Relaxed point defects in CuAlO2 (R-3m)

Each is one defect in a periodic cell, named by the atoms that it adds and removes. Nearby atoms may have rearranged, and its site needn't be the most stable one. Unless it was free, the lattice is the bulk crystal's, which may come from another functional.

Be in place of one Al atom (Al19BeCu20O40, charge -1), relaxed in r2SCAN:
80
Lattice="0 9.8552 0 7.1124 4.1063 -5.6477 -7.1124 4.1063 -5.6477" pbc="T T T"
O 0.002 8.208 -9.436
O -1.422 10.671 -9.432
O 1.423 10.67 -9.431
O 0.001 13.136 -9.432
O -1.421 15.602 -9.436
O 1.423 15.601 -9.436
Al -1.423 7.391 -8.473
Al 1.427 7.389 -8.473
Al -2.853 9.854 -8.467
Al 0.001 9.851 -8.471
Al 2.857 9.856 -8.467
Al -1.431 12.317 -8.473
Al 1.434 12.316 -8.473
Al -2.853 14.777 -8.476
Al 0.001 14.78 -8.473
Al 2.856 14.778 -8.476
O -2.843 6.569 -7.514
O 0.002 6.569 -7.511
O 2.848 6.569 -7.513
O -4.269 9.033 -7.511
O -1.42 9.032 -7.507
O 1.425 9.032 -7.509
O 4.274 9.032 -7.513
O -2.845 11.496 -7.512
O 0.002 11.497 -7.513
O 2.85 11.498 -7.512
O -4.261 13.963 -7.509
O -1.421 13.962 -7.512
O 1.425 13.962 -7.513
O 4.266 13.962 -7.511
Cu -5.693 6.562 -5.651
Cu 5.697 6.562 -5.651
Cu -5.702 11.501 -5.663
Cu 5.704 11.501 -5.662
Cu -1.416 4.11 -5.645
Cu 1.42 4.11 -5.646
Cu -2.845 6.569 -5.649
Cu 0.001 6.586 -5.636
Cu 2.847 6.569 -5.648
Cu -4.262 9.035 -5.648
Cu -1.404 9.023 -5.634
Cu 1.406 9.022 -5.634
Cu 4.265 9.034 -5.649
Cu -2.847 11.493 -5.648
Cu 0.002 11.493 -5.648
Cu 2.851 11.494 -5.648
Cu -4.265 13.958 -5.648
Cu 4.268 13.958 -5.65
O -4.266 4.103 -3.783
O -1.42 4.109 -3.783
O 1.422 4.11 -3.784
O 4.268 4.103 -3.785
O -2.848 6.563 -3.789
O 0.001 6.579 -3.787
O 2.851 6.565 -3.788
O -4.262 9.03 -3.783
O -1.409 9.025 -3.784
O 1.41 9.023 -3.784
O 4.262 9.029 -3.785
O -2.839 11.494 -3.785
O 0.002 11.502 -3.789
O 2.842 11.494 -3.785
Al -2.831 3.282 -2.824
Al 0.002 3.284 -2.825
Al 2.835 3.284 -2.825
Al -1.394 5.789 -2.824
Al 1.398 5.789 -2.825
Al -2.791 8.208 -2.823
Be 0.01 8.222 -2.836
Al 2.797 8.21 -2.823
Al -1.395 10.634 -2.826
Al 1.4 10.634 -2.825
O -1.417 2.456 -1.865
O 1.424 2.457 -1.866
O 0.003 4.92 -1.861
O -1.414 7.392 -1.862
O 1.418 7.394 -1.863
O 0.004 9.842 -1.866
Cu 0.002 4.93 -0.002
Cu 0.002 9.834 -0.016

One interstitial Be atom (Al20BeCu20O40, charge +2), loosely relaxed in r2SCAN:
81
Lattice="0 9.8552 0 7.1124 4.1063 -5.6477 -7.1124 4.1063 -5.6477" pbc="T T T"
Cu 0.008 13.129 -11.274
O 1.534 10.744 -9.464
O 0.011 8.233 -9.433
O -1.399 10.673 -9.431
O 0.019 13.127 -9.403
O -1.415 15.599 -9.432
O 1.435 15.589 -9.434
Al -1.424 7.389 -8.478
Al 1.415 7.388 -8.475
Al -2.849 9.853 -8.48
Al -1.437 12.318 -8.471
Al -2.846 14.775 -8.468
Al -0.008 14.793 -8.472
Al -0.042 9.832 -8.432
Al 2.843 14.828 -8.439
Al 2.845 9.793 -8.328
Al 1.363 12.355 -8.323
O -2.833 6.563 -7.524
O 0.007 6.575 -7.509
O 2.844 6.6 -7.502
O -4.268 9.039 -7.527
O -1.439 9.023 -7.491
O 1.396 9.049 -7.499
O 4.292 9.049 -7.496
O -2.841 11.489 -7.505
O -0.004 11.468 -7.497
O 2.844 11.502 -7.472
O -4.268 13.958 -7.493
O -1.409 13.955 -7.502
O 1.446 13.985 -7.497
O 4.242 13.985 -7.499
Cu -5.865 6.469 -5.696
Cu -2.675 6.471 -5.696
Cu -4.273 9.233 -5.7
Cu -4.269 4.107 -5.633
Cu 1.441 4.126 -5.629
Cu 4.247 4.127 -5.633
Cu 0.012 6.571 -5.646
Cu 2.848 6.59 -5.641
Cu 5.674 6.57 -5.647
Cu -1.432 9.028 -5.623
Cu 1.403 9.035 -5.63
Cu 4.286 9.035 -5.626
Cu -5.7 11.503 -5.648
Cu -2.845 11.503 -5.648
Cu -0.011 11.468 -5.633
Cu 2.84 11.496 -5.609
Cu 5.698 11.471 -5.632
Cu -1.403 13.955 -5.645
Cu 7.097 13.957 -5.646
Be -4.271 7.397 -4.427
O -4.27 4.129 -3.762
O -1.437 4.124 -3.785
O 1.416 4.104 -3.779
O 4.271 4.105 -3.782
O -2.958 6.636 -3.814
O -0.028 6.566 -3.781
O 2.843 6.576 -3.787
O -4.27 8.909 -3.816
O -1.445 9.021 -3.754
O 1.418 9.031 -3.776
O 4.268 9.031 -3.773
O -2.862 11.483 -3.786
O -0.011 11.492 -3.785
O 2.842 11.49 -3.767
Al -2.841 3.283 -2.828
Al -0.001 3.282 -2.831
Al 2.845 3.281 -2.822
Al -1.384 5.724 -2.785
Al 1.425 5.747 -2.832
Al 0.013 8.213 -2.823
Al 2.843 8.21 -2.813
Al -1.417 10.686 -2.825
Al 1.421 10.667 -2.821
Al -2.788 8.248 -2.676
O -1.431 2.468 -1.863
O 1.41 2.455 -1.877
O 1.417 7.384 -1.858
O -0.014 9.851 -1.853
O 0.015 4.916 -1.845
O -1.419 7.362 -1.85

Be in place of one Cu atom (Al20BeCu19O40, charge +1), loosely relaxed in r2SCAN:
80
Lattice="0 9.8552 0 7.1124 4.1063 -5.6477 -7.1124 4.1063 -5.6477" pbc="T T T"
O 0.002 8.216 -9.711
O -1.43 15.596 -9.456
O 1.428 15.596 -9.455
O -1.425 10.688 -9.442
O 1.424 10.687 -9.442
O -0.001 13.137 -9.434
Al -1.437 7.386 -8.524
Al 1.437 7.385 -8.522
Al -2.844 9.857 -8.479
Al 0 9.879 -8.505
Al 2.845 9.858 -8.478
Al -1.423 12.327 -8.462
Al 1.423 12.326 -8.463
Al -2.844 14.78 -8.474
Al 0 14.784 -8.487
Al 2.844 14.781 -8.473
O 0.001 6.615 -7.583
O -1.384 9.013 -7.565
O 1.386 9.014 -7.565
O -2.836 6.573 -7.523
O 2.838 6.573 -7.523
O -4.257 9.032 -7.515
O 4.258 9.032 -7.516
O -2.839 11.491 -7.507
O 0.001 11.499 -7.5
O 2.84 11.492 -7.507
O -4.258 13.958 -7.494
O -1.417 13.974 -7.51
O 1.418 13.974 -7.511
O 4.261 13.957 -7.497
Cu -2.823 6.583 -5.658
Cu 0 6.606 -5.685
Cu 2.822 6.583 -5.658
Cu -5.652 11.425 -5.654
Cu 5.652 11.432 -5.656
Cu 4.194 13.959 -5.65
Cu -4.194 4.107 -5.648
Cu -5.655 6.628 -5.642
Cu 5.657 6.635 -5.643
Cu -4.243 9.031 -5.649
Cu -1.372 9.032 -5.65
Cu 1.374 9.031 -5.65
Cu 4.243 9.034 -5.65
Cu -2.823 11.481 -5.641
Cu 0.001 11.46 -5.617
Cu 2.827 11.482 -5.642
Cu -1.402 13.96 -5.647
Cu 1.403 13.959 -5.648
O -4.26 4.109 -3.802
O -1.418 4.091 -3.784
O 1.417 4.09 -3.785
O 4.259 4.108 -3.804
O -2.839 6.574 -3.793
O 0 6.565 -3.802
O 2.841 6.574 -3.793
O -4.257 9.031 -3.784
O 4.256 9.031 -3.785
O -2.838 11.491 -3.776
O 2.839 11.491 -3.777
O -1.384 9.052 -3.734
O 1.384 9.052 -3.735
O 0 11.448 -3.719
Al -2.845 3.283 -2.824
Al 0.001 3.277 -2.812
Al 2.847 3.283 -2.825
Al -1.422 5.74 -2.836
Al 1.423 5.74 -2.837
Al -2.843 8.207 -2.821
Al 0.002 8.185 -2.792
Al 2.844 8.208 -2.82
Al -1.437 10.68 -2.778
Al 1.438 10.68 -2.778
O 0.002 4.926 -1.866
O -1.423 7.378 -1.857
O 1.426 7.377 -1.855
O -1.428 2.468 -1.843
O 1.431 2.468 -1.842
O 0.001 9.851 -1.588
Be 0.003 0.022 -0.004
Cu 0 4.927 -0.002
